Relaxed surfaces of La8Ga2Ti2O19 (Pm)

Miller indices refer to the conventional cell with roughly a = 11.2 Å, b = 4.0 Å, c = 11.4 Å, beta = 90.1°. A slab's termination, or an adsorbate's site, needn't be the most stable one. Unless it was free, the lattice is the bulk crystal's, which may come from another functional.

A (210) slab (8 Ga, 32 La, 76 O and 8 Ti atoms), relaxed in r2SCAN with the first 59 atoms held:
124
Lattice="11.2904 0 0 0.0311 13.6365 0 0 0 27.3274" pbc="T T F"
O 4.318 0.327 11.179
O 1.764 3.664 11.23
O 10.226 10.533 11.194
O 9.052 3.526 11.327
O 7.642 7.015 11.271
O 2.783 10.312 11.35
O 1.003 6.657 11.524
O 10.81 13.453 11.54
Ti 4.582 9.969 11.593
Ga 7.398 3.029 11.679
La 5.448 6.303 11.774
La 6.395 12.966 11.884
La 3.824 2.641 11.952
La 9.78 5.945 12.027
La 8.134 9.402 11.993
La 2.446 12.68 12.085
La 11.249 2.248 12.23
La 0.831 9.019 12.263
Ga 1.717 5.254 12.515
Ti 10.295 12.062 12.522
O 3.618 5.064 12.649
O 4.963 8.53 12.609
O 6.937 1.639 12.66
O 8.429 11.724 12.761
O 2.018 1.297 12.902
O 9.988 8.154 12.874
O 4.569 11.454 12.951
O 0.03 4.45 13.083
O 0.62 11.288 13.068
O 5.998 6.212 14.245
O 6.217 12.992 14.272
O 4.318 2.595 14.392
O 1.764 5.932 14.443
O 10.226 12.801 14.407
O 9.052 5.794 14.54
O 7.642 9.283 14.484
O 2.783 12.58 14.563
O 1.003 8.925 14.736
O 10.779 2.084 14.752
Ti 4.582 12.237 14.805
Ga 7.398 5.297 14.891
La 5.448 8.57 14.987
La 6.364 1.597 15.096
La 3.824 4.909 15.165
La 9.78 8.212 15.24
La 8.134 11.669 15.206
La 2.415 1.312 15.298
La 11.249 4.515 15.443
La 0.831 11.287 15.476
Ti 10.264 0.693 15.735
Ga 1.717 7.521 15.727
O 4.963 10.798 15.821
O 6.937 3.907 15.872
O 3.618 7.332 15.861
O 8.398 0.355 15.973
O 2.018 3.564 16.114
O 9.988 10.422 16.086
O 4.537 0.085 16.164
O 0.62 13.556 16.281
O 6.057 8.352 7.713
O 2.857 7.995 7.99
O 1.755 1.31 8.249
O 5.995 1.684 8.21
O 10.237 8.161 8.226
O 9.124 1.278 8.329
O 7.683 4.768 8.328
O 4.309 11.657 8.262
O 0.813 4.412 8.444
O 11.086 11.115 8.398
Ga 7.465 0.734 8.561
Ti 4.553 7.803 8.561
La 5.566 3.962 8.652
La 6.342 10.659 8.69
La 3.809 0.371 8.815
La 8.154 7.121 8.809
La 9.786 3.667 8.859
La 2.361 10.455 8.91
La 11.258 0.008 9.031
La 0.785 6.737 9.021
Ga 1.688 3 9.299
Ti 10.347 9.747 9.279
O 3.617 2.86 9.436
O 4.937 6.222 9.395
O 7.068 12.873 9.435
O 8.382 9.499 9.519
O 9.974 5.873 9.726
O 4.565 9.14 9.825
O 2.016 12.628 9.765
O 11.265 2.173 9.936
O 0.704 9.003 9.899
O 6.201 10.713 11.039
O 5.984 3.947 11.07
O 0.028 6.74 16.337
O 6.27 1.652 17.45
O 10.205 1.462 17.533
O 4.3 4.904 17.526
O 1.804 8.203 17.548
O 5.985 8.617 17.451
O 7.614 11.553 17.749
O 2.709 1.134 17.853
O 9.023 8.075 17.894
O 10.717 4.439 17.974
O 1.047 11.264 17.954
Ti 4.609 0.951 18.08
Ga 7.33 7.603 18.13
La 5.328 10.965 18.144
La 6.345 3.881 18.328
La 3.91 7.129 18.285
La 8.015 0.255 18.389
La 2.452 3.596 18.511
La 9.857 10.51 18.455
La 0.7 0.036 18.637
Ti 10.21 2.882 18.733
La 0.089 6.85 18.653
Ga 1.757 9.707 18.69
O 6.551 6.212 18.881
O 3.559 9.708 19.047
O 5.308 13.196 18.991
O 4.537 2.545 19.111
O 2.105 5.852 19.132
O 9.947 12.709 19.11
O 8.467 2.699 19.251
O 0.199 9.096 19.53
O 0.395 2.286 19.609

A (110) slab (6 Ga, 24 La, 57 O and 6 Ti atoms), relaxed in r2SCAN with the first 35 atoms held:
93
Lattice="11.2904 0 0 0.0311 11.8138 0 0 0 26.815" pbc="T T F"
O 4.963 4.611 11.426
O 4.349 10.228 11.528
O 9.988 4.177 11.579
O 10.81 9.639 11.736
La 6.395 9.076 11.935
La 2.446 8.747 12.051
Ti 10.295 8.033 12.303
O 5.998 1.935 12.37
O 8.429 7.643 12.441
O 9.052 1.453 12.541
O 1.764 1.612 12.484
O 0.62 7.14 12.618
O 4.569 7.331 12.551
Ga 7.398 0.879 12.743
La 3.824 0.431 12.901
La 11.28 11.791 13.062
O 6.968 11.088 13.31
O 7.642 4.825 13.435
O 2.049 10.693 13.449
O 1.003 4.412 13.581
La 5.448 4.003 13.725
La 9.78 3.59 13.871
O 3.618 2.573 14.23
Ga 1.717 2.792 14.153
O 6.217 8.452 14.24
O 10.226 8.232 14.318
O 2.783 7.977 14.408
O 0.03 1.864 14.48
Ti 4.582 7.581 14.548
La 8.134 6.925 14.779
La 0.831 6.484 14.935
O 4.963 5.92 15.134
O 4.349 11.537 15.236
O 9.988 5.486 15.287
O 10.81 10.948 15.444
O 4.321 8.855 7.992
O 10.901 8.537 8.166
La 6.303 7.699 8.336
La 2.463 7.456 8.477
O 8.514 6.523 8.552
O 0.475 5.936 8.691
Ti 10.291 6.992 8.81
O 4.559 6.144 8.91
O 1.803 0.162 8.989
O 5.975 0.551 8.973
O 9.095 0.092 9.064
Ga 7.461 11.338 9.092
La 3.882 10.911 9.253
La 11.302 10.559 9.372
O 6.969 9.667 9.528
O 2.063 9.288 9.774
La 5.524 2.626 10.033
O 0.835 3.033 10.009
O 7.655 3.384 10.037
La 9.783 2.249 10.185
Ga 1.712 1.474 10.455
O 3.64 1.317 10.567
O 6.259 7.115 10.552
O 2.731 6.648 10.686
O 10.223 6.927 10.67
Ti 4.571 6.249 10.8
O 11.262 0.548 10.85
La 8.114 5.532 11.006
La 0.814 5.094 11.092
La 6.393 10.44 15.731
La 2.441 10.12 15.78
Ti 10.279 9.345 15.999
O 1.779 2.988 16.081
O 6.026 3.38 16.074
O 4.56 8.635 16.241
O 8.366 8.941 16.161
O 0.669 8.477 16.312
Ga 7.391 2.244 16.429
O 9.078 2.764 16.381
La 3.897 1.718 16.502
O 6.619 0.717 16.751
La 0.065 1.366 16.767
O 2.076 0.328 16.916
O 7.683 6.147 17.187
O 1.04 5.814 17.346
La 5.375 5.315 17.396
Ga 1.755 4.094 17.604
La 9.882 4.919 17.606
O 3.557 3.94 17.934
O 10.2 9.382 17.927
Ti 4.631 8.712 18.101
O 6.108 9.762 18.155
O 0.213 3.266 18.255
La 8.112 8.159 18.357
O 2.863 9.086 18.402
La 0.677 7.951 18.523
O 5.282 7.165 18.742
O 9.95 6.792 18.935

A (010) slab (6 Ga, 24 La, 57 O and 6 Ti atoms), relaxed in r2SCAN with the first 47 atoms held:
93
Lattice="11.1403 0 0 -0.0315 11.2904 0 0 0 27.4368" pbc="T T F"
La 5.649 0.816 11.752
O 9.426 1.759 11.752
O 1.183 2.021 11.752
O 4.061 2.764 11.752
La 10.672 3.823 11.752
Ti 4.476 4.563 11.752
O 6.237 4.949 11.752
O 9.071 5.992 11.752
O 3.548 6.196 11.752
O 0.75 6.939 11.752
Ga 10.188 7.396 11.752
La 5.161 8.117 11.752
O 9.574 9.048 11.752
O 6.683 9.975 11.752
O 3.77 10.205 11.752
La -0.007 11.249 11.752
O 9.858 0.027 13.718
O 4.261 0.601 13.718
O 7.153 0.992 13.718
Ga 8.869 1.71 13.718
La 2.552 2.422 13.718
O 9.095 3.612 13.718
O 0.975 4.321 13.718
O 4.047 4.549 13.718
La 7.574 5.439 13.718
La 2.191 6.37 13.718
O 6.696 7.63 13.718
O 3.706 8.409 13.718
La 8 9.771 13.718
Ti 3.287 10.273 13.718
O 1.583 10.783 13.718
La 5.649 0.816 15.685
O 9.426 1.759 15.685
O 1.183 2.021 15.685
O 4.061 2.764 15.685
La 10.672 3.823 15.685
Ti 4.476 4.563 15.685
O 6.237 4.949 15.685
O 9.071 5.992 15.685
O 3.548 6.196 15.685
O 0.75 6.939 15.685
Ga 10.188 7.396 15.685
La 5.161 8.117 15.685
O 9.574 9.048 15.685
O 6.683 9.975 15.685
O 3.77 10.205 15.685
La -0.007 11.249 15.685
La 11.057 0.123 7.968
O 9.522 1.811 8.009
O 1.142 2.096 7.973
O 0.741 6.631 7.974
Ga 10.261 7.371 7.951
La 10.663 3.874 8.069
O 9.114 5.978 8.08
O 9.766 9.068 8.069
O 4.151 0.437 9.581
La 2.606 2.45 9.746
La 2.267 6.347 9.717
O 3.598 8.505 9.656
Ga 8.81 1.721 9.844
O 0.933 4.297 9.85
La 7.569 5.555 9.771
La 7.993 9.77 9.8
O 1.461 10.791 9.769
O 9.075 3.655 9.856
O 3.918 4.542 9.887
O 9.823 11.285 9.851
O 7.215 0.846 9.987
Ti 3.187 10.259 9.99
O 6.9 7.664 10.085
Ga 8.769 1.692 17.437
O 1.184 4.293 17.447
O 4.254 0.678 17.63
La 2.513 2.387 17.585
O 4.08 4.545 17.611
La 7.527 5.342 17.638
La 2.224 6.291 17.63
O 3.661 8.331 17.642
Ti 3.274 10.295 17.612
O 1.669 10.97 17.557
O 7.048 0.985 17.727
O 8.87 3.504 17.727
O 6.65 7.637 17.688
La 7.995 9.85 17.671
O 9.723 0.14 17.774
Ti 4.505 4.595 19.418
La 5.147 8.116 19.448
O 3.927 10.183 19.441
La 5.471 0.635 19.546
O 6.182 5.226 19.527
O 6.658 9.911 19.558
O 4.164 2.829 19.77
O 3.47 6.058 19.755

A (010) slab (12 Ga, 48 La, 114 O and 12 Ti atoms), relaxed in r2SCAN with the first 92 atoms held:
186
Lattice="11.2904 0 0 0.0621 22.2804 0 0 0 27.4368" pbc="T T F"
O 0.03 1.283 11.752
O 3.618 2.035 11.752
Ga 1.717 2.267 11.752
La 9.78 3.113 11.752
La 5.448 3.551 11.752
O 1.003 3.985 11.752
O 7.642 4.423 11.752
O 0.62 6.877 11.752
O 4.569 7.081 11.752
O 8.429 7.411 11.752
Ti 10.295 7.824 11.752
La 2.446 8.582 11.752
La 6.395 8.931 11.752
O 10.81 9.528 11.752
O 4.349 10.153 11.752
O 0.061 12.423 11.752
O 3.649 13.175 11.752
Ga 1.748 13.407 11.752
La 9.811 14.253 11.752
La 5.48 14.691 11.752
O 1.034 15.125 11.752
O 7.673 15.563 11.752
O 0.651 18.018 11.752
O 4.6 18.221 11.752
O 8.46 18.551 11.752
Ti 10.326 18.965 11.752
La 2.477 19.722 11.752
La 6.426 20.071 11.752
O 10.841 20.668 11.752
O 4.38 21.293 11.752
La 3.824 0.457 13.718
Ga 7.398 0.932 13.718
O 9.052 1.541 13.718
O 1.764 1.709 13.718
O 5.998 2.052 13.718
O 9.988 4.43 13.718
O 4.963 4.89 13.718
La 0.831 5.489 13.718
La 8.134 5.956 13.718
Ti 4.582 6.651 13.718
O 2.783 7.071 13.718
O 10.226 7.342 13.718
O 6.217 7.575 13.718
O 2.049 9.951 13.718
O 6.968 10.371 13.718
La 11.28 11.116 13.718
La 3.855 11.598 13.718
Ga 7.429 12.072 13.718
O 9.083 12.681 13.718
O 1.795 12.85 13.718
O 6.029 13.193 13.718
O 10.019 15.57 13.718
O 4.994 16.03 13.718
La 0.862 16.629 13.718
La 8.165 17.096 13.718
Ti 4.613 17.791 13.718
O 2.814 18.211 13.718
O 10.257 18.482 13.718
O 6.248 18.715 13.718
O 2.08 21.092 13.718
O 6.999 21.511 13.718
La 11.312 22.256 13.718
O 0.03 1.283 15.685
O 3.618 2.035 15.685
Ga 1.717 2.267 15.685
La 9.78 3.113 15.685
La 5.448 3.551 15.685
O 1.003 3.985 15.685
O 7.642 4.423 15.685
O 0.62 6.877 15.685
O 4.569 7.081 15.685
O 8.429 7.411 15.685
Ti 10.295 7.824 15.685
La 2.446 8.582 15.685
La 6.395 8.931 15.685
O 10.81 9.528 15.685
O 4.349 10.153 15.685
O 0.061 12.423 15.685
O 3.649 13.175 15.685
Ga 1.748 13.407 15.685
La 9.811 14.253 15.685
La 5.48 14.691 15.685
O 1.034 15.125 15.685
O 7.673 15.563 15.685
O 0.651 18.018 15.685
O 4.6 18.221 15.685
O 8.46 18.551 15.685
Ti 10.326 18.965 15.685
La 2.477 19.722 15.685
La 6.426 20.071 15.685
O 10.841 20.668 15.685
O 4.38 21.293 15.685
O 0.462 6.992 7.647
O 8.522 7.603 7.713
O 0.177 1.267 7.772
O 3.55 2.15 7.794
La 9.903 3.077 7.919
La 5.409 3.583 7.905
O 7.618 4.058 7.932
O 4.55 7.124 7.921
La 6.289 8.814 7.885
O 4.313 9.999 7.93
O 0.872 3.908 8.011
La 2.427 8.605 7.954
O 10.99 9.62 7.988
Ga 1.734 2.292 8.132
Ti 10.304 7.975 8.099
O 6.981 10.193 9.642
O 2.89 17.899 9.604
O 6.137 18.759 9.61
O 9.084 1.569 9.668
O 5.962 2.195 9.705
La 0.815 5.53 9.701
La 8.115 5.917 9.702
Ti 4.553 6.653 9.737
Ga 7.389 1.063 9.797
O 9.965 4.424 9.758
O 4.911 4.872 9.751
O 2.722 7.088 9.764
O 10.221 7.296 9.838
O 6.256 7.499 9.786
O 2.068 9.874 9.79
La 11.311 11.23 9.785
La 3.883 11.596 9.838
O 1.834 12.718 9.838
La 0.147 22.23 9.792
La 3.907 0.413 9.913
O 1.816 1.681 9.906
Ga 7.467 11.911 9.899
O 9.95 15.664 9.882
O 5.437 16.108 9.869
La 0.694 16.751 9.859
La 8.123 17.073 9.935
O 10.253 18.409 9.914
Ti 4.689 17.719 9.959
O 2.152 21.225 9.977
O 9.138 12.397 10.064
O 6.738 21.802 10.145
O 6.022 12.877 10.221
O 5.991 1.737 17.216
O 6.707 10.662 17.292
O 9.107 1.257 17.373
Ga 7.436 0.771 17.538
La 8.091 5.933 17.501
Ti 4.657 6.579 17.478
O 10.222 7.269 17.522
O 2.121 10.085 17.46
La 3.938 11.553 17.524
O 1.847 12.821 17.531
La 3.852 0.456 17.599
O 1.803 1.578 17.599
O 9.919 4.524 17.554
O 5.406 4.967 17.568
La 0.663 5.611 17.578
La 0.116 11.09 17.645
Ga 7.42 12.204 17.64
O 10.252 18.436 17.599
O 2.1 21.015 17.647
La 11.28 0.09 17.651
O 5.993 13.335 17.732
O 9.996 15.564 17.679
O 4.942 16.013 17.686
La 0.846 16.67 17.736
La 8.146 17.057 17.735
Ti 4.584 17.793 17.699
O 2.753 18.228 17.672
O 6.287 18.639 17.651
O 2.859 6.759 17.833
O 6.105 7.619 17.827
O 9.115 12.71 17.769
O 7.012 21.334 17.795
Ga 1.765 13.433 19.305
Ti 10.335 19.116 19.338
O 0.903 15.048 19.426
O 11.021 20.76 19.449
La 9.934 14.217 19.518
La 5.44 14.723 19.532
O 7.649 15.198 19.505
O 4.581 18.264 19.516
La 2.458 19.745 19.482
O 4.344 21.14 19.507
O 3.581 13.29 19.643
La 6.32 19.954 19.552
O 0.208 12.407 19.665
O 8.553 18.743 19.724
O 0.493 18.132 19.789
